Relaxed structures: ScCoH3

Films of ScCoH3 with (100) faces were cut to different thicknesses. Each has the bulk's composition, and bare surfaces. Indices refer to the conventional cell of the ordered crystal (Cmcm). The in-plane lattice was held at the bulk's, and all atoms relaxed.

ScCoH3 (Cmcm), relaxed in r2SCAN (our DFT code):
{"group": "Cmcm", "cell": {"a": 3.443, "b": 10.454, "c": 4.264}, "sites": [["Co", "4c", 0, 0.4202, 0.75], ["H", "4c", 0, 0.0771, 0.25], ["H", "8f", 0, 0.3145, 0.501], ["Sc", "4c", 0, 0.1269, 0.75]]}

ScCoH3 (Cmcm), relaxed in LDA (SIESTA):
{"group": "Cmcm", "cell": {"a": 3.415, "b": 10.185, "c": 4.18}, "sites": [["Co", "4c", 0, 0.4203, 0.75], ["H", "4c", 0, 0.0772, 0.25], ["H", "8f", 0, 0.3126, 0.0055], ["Sc", "4c", 0, 0.1292, 0.75]]}

The (100) surface of ScCoH3 (Cmcm), 3.4 Å film, spin-polarized, relaxed in PBEsol (our DFT code):
20
Lattice="10.3039 0 0 0 4.2225 0 0 0 14.7203" pbc="T T F"
H 6.304 1.056 6.115
H 4 3.167 6.115
H 8.75 0.059 6.331
H 8.75 2.052 6.331
H 1.554 2.17 6.331
H 1.554 4.163 6.331
Sc 3.464 1.056 6.584
Sc 6.84 3.167 6.584
Co 0.743 1.056 7.088
Co 9.561 3.167 7.088
Co 5.895 1.056 7.632
Co 4.409 3.167 7.632
Sc 8.616 1.056 8.136
Sc 1.688 3.167 8.136
H 3.598 0.059 8.389
H 3.598 2.052 8.389
H 6.705 2.17 8.389
H 6.705 4.163 8.389
H 1.152 1.056 8.605
H 9.151 3.167 8.605

The (100) surface of ScCoH3 (Cmcm), 3.4 Å film, spin-polarized, relaxed in r2SCAN (our DFT code):
20
Lattice="10.4547 0 0 0 4.2644 0 0 0 14.7203" pbc="T T F"
H 6.665 1.066 6.114
H 3.79 3.198 6.114
H 8.904 0.03 6.367
H 8.904 2.102 6.367
H 1.551 2.163 6.367
H 1.551 4.234 6.367
Sc 3.491 1.066 6.575
Sc 6.964 3.198 6.575
Co 0.757 1.066 7.162
Co 9.697 3.198 7.162
Co 5.985 1.066 7.558
Co 4.47 3.198 7.558
Sc 8.718 1.066 8.146
Sc 1.737 3.198 8.146
H 3.677 0.03 8.353
H 3.677 2.102 8.353
H 6.778 2.163 8.353
H 6.778 4.234 8.353
H 1.437 1.066 8.606
H 9.017 3.198 8.606

The (100) surface of ScCoH3 (Cmcm), 3.4 Å film, spin-polarized, relaxed in LDA (SIESTA):
20
Lattice="10.1911 0 0 0 4.1799 0 0 0 14.7203" pbc="T T F"
H 6.114 1.045 6.113
H 4.077 3.135 6.113
H 8.668 0.071 6.318
H 8.668 2.019 6.318
H 1.524 2.16 6.318
H 1.524 4.109 6.318
Sc 3.436 1.045 6.588
Sc 6.755 3.135 6.588
Co 0.734 1.045 7.075
Co 9.457 3.135 7.075
Co 5.829 1.045 7.645
Co 4.362 3.135 7.645
Sc 8.531 1.045 8.133
Sc 1.66 3.135 8.133
H 3.572 0.071 8.402
H 3.572 2.019 8.402
H 6.619 2.16 8.402
H 6.619 4.109 8.402
H 1.019 1.045 8.608
H 9.172 3.135 8.608

The (100) surface of ScCoH3 (Cmcm), 5.2 Å film, spin-polarized, relaxed in PBEsol (our DFT code):
30
Lattice="10.3039 0 0 0 4.2225 0 0 0 16.4405" pbc="T T F"
H 8.532 0.052 6.241
H 8.532 2.059 6.241
H 1.772 2.163 6.241
H 1.772 4.17 6.241
H 5.855 1.056 6.549
H 4.449 3.167 6.549
Co 0.718 1.056 6.607
Sc 3.582 1.056 6.642
Sc 6.722 3.167 6.642
Co 9.586 3.167 6.607
H 3.15 0.009 8.22
H 0.807 1.056 8.22
Co 5.976 1.056 8.22
Sc 8.951 1.056 8.22
H 3.15 2.102 8.22
H 7.154 2.12 8.22
Sc 1.353 3.167 8.22
Co 4.328 3.167 8.22
H 9.497 3.167 8.22
H 7.154 4.213 8.22
Co 0.718 1.056 9.834
Sc 3.582 1.056 9.799
Sc 6.722 3.167 9.799
Co 9.586 3.167 9.834
H 5.855 1.056 9.891
H 4.449 3.167 9.891
H 8.532 0.052 10.2
H 8.532 2.059 10.2
H 1.772 2.163 10.2
H 1.772 4.17 10.2

The (100) surface of ScCoH3 (Cmcm), 5.2 Å film, spin-polarized, relaxed in r2SCAN (our DFT code) (doubtful):
30
Lattice="10.4547 0 0 0 4.2644 0 0 0 16.4405" pbc="T T F"
H 8.518 0.007 6.285
H 1.937 2.139 6.285
H 8.518 2.126 6.285
H 1.937 4.258 6.285
H 5.946 1.066 6.46
H 4.508 3.198 6.46
Co 0.779 1.066 6.555
Co 9.675 3.198 6.555
Sc 3.748 1.066 6.66
Sc 6.707 3.198 6.66
H 3.2 0.005 8.22
H 0.701 1.066 8.22
Co 6.039 1.066 8.22
Sc 9.067 1.066 8.22
H 3.2 2.127 8.22
H 7.255 2.137 8.22
Sc 1.387 3.198 8.22
Co 4.416 3.198 8.22
H 9.753 3.198 8.22
H 7.255 4.259 8.22
Sc 3.748 1.066 9.781
Sc 6.707 3.198 9.781
Co 0.779 1.066 9.885
Co 9.675 3.198 9.885
H 5.946 1.066 9.981
H 4.508 3.198 9.981
H 8.518 0.007 10.155
H 1.937 2.139 10.155
H 8.518 2.126 10.155
H 1.937 4.258 10.155

The (100) surface of ScCoH3 (Cmcm), 5.2 Å film, spin-polarized, relaxed in LDA (SIESTA) (doubtful):
30
Lattice="10.1911 0 0 0 4.1799 0 0 0 16.4405" pbc="T T F"
H 8.463 0.065 6.24
H 8.463 2.025 6.24
H 1.728 2.155 6.24
H 1.728 4.115 6.24
Co 0.702 1.045 6.624
Sc 3.541 1.045 6.645
H 5.777 1.045 6.565
H 4.414 3.135 6.565
Sc 6.65 3.135 6.645
Co 9.489 3.135 6.624
H 3.121 0.006 8.22
H 0.807 1.045 8.22
Co 5.911 1.045 8.22
Sc 8.851 1.045 8.22
H 3.121 2.084 8.22
H 7.07 2.096 8.22
Sc 1.34 3.135 8.22
Co 4.28 3.135 8.22
H 9.384 3.135 8.22
H 7.07 4.174 8.22
Co 0.702 1.045 9.817
Sc 3.541 1.045 9.796
Sc 6.65 3.135 9.796
Co 9.489 3.135 9.817
H 5.777 1.045 9.875
H 4.414 3.135 9.875
H 8.463 0.065 10.201
H 8.463 2.025 10.201
H 1.728 2.155 10.201
H 1.728 4.115 10.201

The (100) surface of ScCoH3 (Cmcm), 6.9 Å film, relaxed in PBEsol (our DFT code):
40
Lattice="10.3039 0 0 0 4.2225 0 0 0 18.1607" pbc="T T F"
H 8.487 0.058 6.243
H 8.487 2.053 6.243
H 1.816 2.169 6.243
H 1.816 4.164 6.243
H 5.889 1.056 6.427
H 4.415 3.167 6.427
Sc 3.632 1.056 6.641
Sc 6.672 3.167 6.641
Co 0.813 1.056 6.709
Co 9.491 3.167 6.709
Co 5.966 1.056 8.086
Sc 8.94 1.056 8.117
Sc 1.364 3.167 8.117
Co 4.338 3.167 8.086
H 3.233 0.012 8.269
H 3.233 2.099 8.269
H 7.071 2.123 8.269
H 7.071 4.21 8.269
H 0.778 1.056 8.367
H 9.525 3.167 8.367
H 5.93 1.056 9.794
H 4.373 3.167 9.794
H 8.385 0.012 9.892
H 1.919 2.123 9.892
H 8.385 2.099 9.892
H 1.919 4.21 9.892
Sc 3.788 1.056 10.043
Sc 6.516 3.167 10.043
Co 0.814 1.056 10.075
Co 9.49 3.167 10.075
Co 5.965 1.056 11.452
Sc 8.784 1.056 11.519
Sc 1.52 3.167 11.519
Co 4.339 3.167 11.452
H 0.737 1.056 11.733
H 9.567 3.167 11.733
H 3.335 0.058 11.917
H 3.335 2.053 11.917
H 6.968 2.169 11.917
H 6.968 4.164 11.917

The (100) surface of ScCoH3 (Cmcm), 6.9 Å film, relaxed in r2SCAN (our DFT code):
40
Lattice="10.4547 0 0 0 4.2644 0 0 0 18.1607" pbc="T T F"
H 8.552 0.023 6.254
H 8.552 2.109 6.254
H 1.902 2.156 6.254
H 1.902 4.241 6.254
H 5.975 1.066 6.446
H 4.479 3.198 6.446
Co 0.867 1.066 6.687
Sc 3.719 1.066 6.676
Sc 6.736 3.198 6.676
Co 9.588 3.198 6.687
Co 6.054 1.066 8.112
Sc 9.099 1.066 8.084
Sc 1.355 3.198 8.084
Co 4.4 3.198 8.112
H 7.163 0.012 8.278
H 0.81 1.066 8.338
H 3.292 2.144 8.278
H 7.163 2.12 8.278
H 9.645 3.198 8.338
H 3.292 4.252 8.278
H 6.037 1.066 9.822
H 4.418 3.198 9.822
H 1.935 0.012 9.883
H 1.935 2.12 9.883
H 8.519 2.144 9.883
H 8.519 4.252 9.883
Co 0.827 1.066 10.049
Co 9.628 3.198 10.049
Sc 3.872 1.066 10.076
Sc 6.583 3.198 10.076
Co 6.094 1.066 11.474
Sc 8.946 1.066 11.485
Sc 1.509 3.198 11.485
Co 4.361 3.198 11.474
H 0.748 1.066 11.715
H 9.707 3.198 11.715
H 3.325 0.023 11.907
H 3.325 2.109 11.907
H 7.13 2.156 11.907
H 7.13 4.241 11.907

The (100) surface of ScCoH3 (Cmcm), 6.9 Å film, relaxed in LDA (SIESTA):
40
Lattice="10.1911 0 0 0 4.1799 0 0 0 18.1607" pbc="T T F"
H 8.426 0.07 6.249
H 8.426 2.02 6.249
H 1.765 2.16 6.249
H 1.765 4.11 6.249
H 5.825 1.045 6.431
H 4.366 3.135 6.431
Sc 3.581 1.045 6.647
Sc 6.61 3.135 6.647
Co 0.79 1.045 6.736
Co 9.401 3.135 6.736
Co 5.901 1.045 8.08
Sc 8.837 1.045 8.136
Sc 1.354 3.135 8.136
Co 4.29 3.135 8.08
H 3.194 0.017 8.27
H 3.194 2.073 8.27
H 6.997 2.107 8.27
H 6.997 4.163 8.27
H 0.767 1.045 8.381
H 9.424 3.135 8.381
H 5.862 1.045 9.78
H 4.329 3.135 9.78
H 8.29 0.017 9.891
H 1.901 2.107 9.891
H 8.29 2.073 9.891
H 1.901 4.163 9.891
Sc 3.742 1.045 10.025
Sc 6.449 3.135 10.025
Co 0.805 1.045 10.081
Co 9.386 3.135 10.081
Co 5.885 1.045 11.425
Co 4.306 3.135 11.425
Sc 8.676 1.045 11.514
Sc 1.515 3.135 11.514
H 0.729 1.045 11.73
H 9.462 3.135 11.73
H 3.33 0.07 11.912
H 3.33 2.02 11.912
H 6.861 2.16 11.912
H 6.861 4.11 11.912
